Relaxed structures: Fm-3m TaN(100) on P4/nmm LaOCl(001)

9 cells of TaN(100) on 5 of LaOCl(001), with [01-1] along [120]; the film is strained by −1.5% and −1.5% in the plane and +1.0% along its normal. The learned potential PET-MAD placed the film on the substrate, for up to three pairs of terminations. DFT then relaxed up to 6 Å on each side of the interface, with the rest of the substrate held and the rest of the film rigid, and the same atoms of each slab alone.

The interface (30 Cl, 30 La, 54 N, 30 O and 54 Ta atoms), relaxed in r2SCAN+rVV10:
198
Lattice="4.0991 8.1982 0 -8.1982 4.0991 0 0 0 48" pbc="T T F"
Cl -6.151 4.102 7.393
Cl -2.051 4.102 7.393
Cl 2.048 4.102 7.393
Cl -2.051 8.201 7.393
Cl 2.048 8.201 7.393
La -4.096 2.049 8.806
La 0.003 2.049 8.806
La -4.096 6.148 8.806
La 0.003 6.148 8.806
La -4.096 10.247 8.806
O -2.045 2.05 10.018
O -8.193 4.1 10.021
O -4.094 4.1 10.021
O 0.005 4.1 10.021
O -6.144 6.149 10.018
O -2.045 6.149 10.018
O 2.054 6.149 10.018
O -4.094 8.199 10.021
O 0.005 8.199 10.021
O -2.045 10.248 10.018
La -6.146 4.101 11.228
La -2.047 4.101 11.228
La -6.146 8.2 11.228
La -2.047 8.2 11.228
La 2.052 8.2 11.228
Cl -4.099 2.05 12.581
Cl 0 2.05 12.581
Cl -4.099 6.149 12.581
Cl 0 6.149 12.581
Cl -4.099 10.248 12.581
Cl -6.149 4.099 14.384
Cl -2.05 4.099 14.384
Cl 2.05 4.099 14.384
Cl -2.05 8.198 14.384
Cl 2.05 8.198 14.384
La -4.099 2.05 15.715
La 0 2.05 15.715
La -4.099 6.149 15.715
La 0 6.149 15.715
La -4.099 10.248 15.715
O 0 0 16.927
O -2.05 2.05 16.927
O -4.099 4.099 16.927
O 0 4.099 16.927
O -6.149 6.149 16.927
O -2.05 6.149 16.927
O 2.05 6.149 16.927
O -4.099 8.198 16.927
O 0 8.198 16.927
O -2.05 10.248 16.927
La -6.149 4.099 18.139
La -2.05 4.099 18.139
La 2.05 4.099 18.139
La -2.05 8.198 18.139
La 2.05 8.198 18.139
Cl -4.099 2.05 19.47
Cl 0 2.05 19.47
Cl -4.099 6.149 19.47
Cl 0 6.149 19.47
Cl -4.099 10.248 19.47
Cl -6.149 4.099 21.273
Cl -2.05 4.099 21.273
Cl 2.05 4.099 21.273
Cl -2.05 8.198 21.273
Cl 2.05 8.198 21.273
La -0.007 2.049 22.602
La -4.097 6.15 22.628
La 0.01 6.152 22.604
La 0.004 10.24 22.602
La -4.099 10.257 22.603
O -0.001 0.015 23.834
O -2.061 2.048 23.834
O -4.098 4.078 23.814
O 0.002 4.1 23.802
O -2.027 6.149 23.817
O -6.169 6.151 23.815
O 2.066 6.152 23.834
O -4.096 8.221 23.817
O 0.005 8.186 23.834
O -2.046 10.248 23.802
La -6.14 4.09 25.028
La -2.038 4.106 25.029
La 2.041 4.094 25.029
La -2.053 8.21 25.03
La 2.052 8.199 25.05
Cl -4.103 6.146 26.222
Cl -0.147 2.202 26.443
Cl 0.152 6.009 26.433
Cl -0.138 10.1 26.441
Cl -3.944 10.399 26.437
N -5.436 3.444 29.042
N 1.418 3.422 29.033
N -1.357 4.791 29.04
N -2.703 8.867 29.035
N 0.034 0.659 29.099
N -2.672 2.062 29.095
N 2.731 6.151 29.095
N 0.025 7.552 29.093
N -4.068 6.156 29.164
Ta -0.611 2.728 29.41
Ta 0.675 5.486 29.411
Ta -0.64 9.614 29.411
Ta -3.4 10.895 29.41
Ta -3.364 4.106 29.468
Ta -6.117 5.454 29.468
Ta -2.02 6.861 29.466
Ta -4.773 8.203 29.467
Ta 2.077 8.205 29.468
Ta 0 0.692 31.384
Ta -2.732 2.039 31.383
Ta -5.462 3.419 31.37
Ta 1.381 3.419 31.369
Ta -1.357 4.779 31.371
Ta -4.093 6.145 31.416
Ta 2.752 6.158 31.382
Ta 0.017 7.503 31.382
Ta -2.72 8.876 31.371
N -0.679 2.741 31.622
N -3.408 4.092 31.641
N -6.148 5.466 31.642
N 0.704 5.457 31.624
N -2.038 6.827 31.639
N -4.771 8.202 31.641
N 2.056 8.196 31.636
N -0.68 9.557 31.621
N -3.397 10.939 31.623
N 0.049 0.697 33.607
N -2.679 2.06 33.608
N -5.413 3.43 33.592
N 1.417 3.427 33.593
N -1.316 4.798 33.594
N -4.045 6.163 33.633
N 2.787 6.167 33.608
N 0.053 7.529 33.605
N -2.681 8.895 33.593
Ta -0.615 2.759 33.978
Ta -3.342 4.115 33.978
Ta -6.082 5.481 33.983
Ta 0.753 5.479 33.977
Ta -1.978 6.856 33.982
Ta -4.714 8.226 33.979
Ta 2.12 8.219 33.984
Ta -0.617 9.586 33.979
Ta -3.341 10.949 33.977
Ta -0.273 0.583 35.939
Ta -3.006 1.949 35.939
Ta -5.739 3.316 35.939
Ta 1.093 3.316 35.939
Ta -1.64 4.682 35.939
Ta -4.372 6.048 35.939
Ta 2.459 6.048 35.939
Ta -0.273 7.415 35.939
Ta -3.006 8.781 35.939
N -0.962 2.63 36.197
N -3.695 3.997 36.197
N -6.428 5.363 36.197
N 0.404 5.363 36.197
N -2.328 6.73 36.197
N -5.061 8.096 36.197
N 1.771 8.096 36.197
N -0.962 9.462 36.197
N -3.695 10.829 36.197
N -0.242 0.602 38.185
N -2.975 1.968 38.185
N -5.708 3.334 38.185
N 1.124 3.334 38.185
N -1.609 4.701 38.185
N -4.342 6.067 38.185
N 2.49 6.067 38.185
N -0.242 7.434 38.185
N -2.975 8.8 38.185
Ta -0.926 2.65 38.451
Ta -3.659 4.017 38.451
Ta -6.391 5.383 38.451
Ta 0.44 5.383 38.451
Ta -2.292 6.749 38.451
Ta -5.025 8.116 38.451
Ta 1.807 8.116 38.451
Ta -0.926 9.482 38.451
Ta -3.659 10.848 38.451
Ta -0.272 0.58 40.385
Ta -3.005 1.946 40.385
Ta -5.737 3.313 40.385
Ta 1.095 3.313 40.385
Ta -1.638 4.679 40.385
Ta -4.371 6.045 40.385
Ta 2.461 6.045 40.385
Ta -0.272 7.412 40.385
Ta -3.005 8.778 40.385
N -0.954 2.63 40.761
N -3.687 3.997 40.761
N -6.419 5.363 40.761
N 0.413 5.363 40.761
N -2.32 6.729 40.761
N -5.053 8.096 40.761
N 1.779 8.096 40.761
N -0.954 9.462 40.761
N -3.687 10.828 40.761

The strained slab of Fm-3m TaN(100) alone (54 N and 54 Ta atoms), relaxed in r2SCAN+rVV10:
108
Lattice="4.0991 8.1982 0 -8.1982 4.0991 0 0 0 25.6" pbc="T T F"
N 0.201 0.732 6.914
N -2.531 2.099 6.913
N -5.265 3.465 6.913
N 1.567 3.465 6.913
N -1.166 4.831 6.914
N -3.898 6.198 6.913
N 2.934 6.198 6.913
N 0.201 7.564 6.913
N -2.532 8.93 6.914
Ta -0.481 2.783 7.311
Ta -3.215 4.147 7.312
Ta -5.946 5.517 7.312
Ta 0.886 5.517 7.312
Ta -1.847 6.881 7.311
Ta -4.581 8.246 7.311
Ta 2.25 8.246 7.311
Ta -0.48 9.616 7.312
Ta -3.213 10.981 7.311
Ta 0.18 0.726 9.243
Ta -2.551 2.093 9.243
Ta -5.285 3.457 9.243
Ta 1.546 3.457 9.243
Ta -1.186 4.825 9.243
Ta -3.918 6.192 9.243
Ta 2.914 6.192 9.243
Ta 0.18 7.556 9.243
Ta -2.553 8.924 9.243
N -0.503 2.775 9.488
N -3.237 4.141 9.488
N -5.968 5.508 9.488
N 0.864 5.508 9.488
N -1.87 6.874 9.488
N -4.603 8.24 9.488
N 2.229 8.24 9.488
N -0.503 9.607 9.488
N -3.236 10.973 9.488
N 0.22 0.739 11.461
N -2.513 2.106 11.461
N -5.245 3.471 11.462
N 1.587 3.471 11.461
N -1.146 4.838 11.462
N -3.879 6.205 11.462
N 2.953 6.205 11.462
N 0.221 7.57 11.462
N -2.513 8.937 11.461
Ta -0.445 2.794 11.842
Ta -3.178 4.163 11.841
Ta -5.909 5.526 11.842
Ta 0.923 5.525 11.841
Ta -1.811 6.894 11.842
Ta -4.544 8.262 11.842
Ta 2.288 8.262 11.842
Ta -0.444 9.624 11.842
Ta -3.177 10.993 11.842
Ta -0.109 0.629 13.801
Ta -2.842 1.995 13.801
Ta -5.574 3.362 13.801
Ta 1.258 3.362 13.801
Ta -1.475 4.728 13.801
Ta -4.208 6.095 13.801
Ta 2.624 6.095 13.801
Ta -0.109 7.461 13.801
Ta -2.842 8.827 13.801
N -0.798 2.677 14.059
N -3.53 4.043 14.059
N -6.263 5.41 14.059
N 0.569 5.41 14.059
N -2.164 6.776 14.059
N -4.897 8.142 14.059
N 1.935 8.142 14.059
N -0.798 9.509 14.059
N -3.53 10.875 14.059
N -0.078 0.648 16.047
N -2.811 2.014 16.047
N -5.543 3.381 16.047
N 1.288 3.381 16.047
N -1.444 4.747 16.047
N -4.177 6.114 16.047
N 2.655 6.113 16.047
N -0.078 7.48 16.047
N -2.811 8.846 16.047
Ta -0.761 2.696 16.314
Ta -3.494 4.063 16.314
Ta -6.227 5.429 16.314
Ta 0.605 5.429 16.314
Ta -2.128 6.796 16.314
Ta -4.861 8.162 16.314
Ta 1.971 8.162 16.314
Ta -0.761 9.528 16.314
Ta -3.494 10.895 16.314
Ta -0.107 0.626 18.248
Ta -2.84 1.992 18.248
Ta -5.573 3.359 18.248
Ta 1.259 3.359 18.248
Ta -1.474 4.725 18.248
Ta -4.207 6.092 18.248
Ta 2.625 6.092 18.248
Ta -0.107 7.458 18.248
Ta -2.84 8.824 18.248
N -0.789 2.676 18.623
N -3.522 4.043 18.623
N -6.255 5.409 18.623
N 0.577 5.409 18.623
N -2.156 6.775 18.623
N -4.888 8.142 18.623
N 1.943 8.142 18.623
N -0.789 9.508 18.623
N -3.522 10.874 18.623
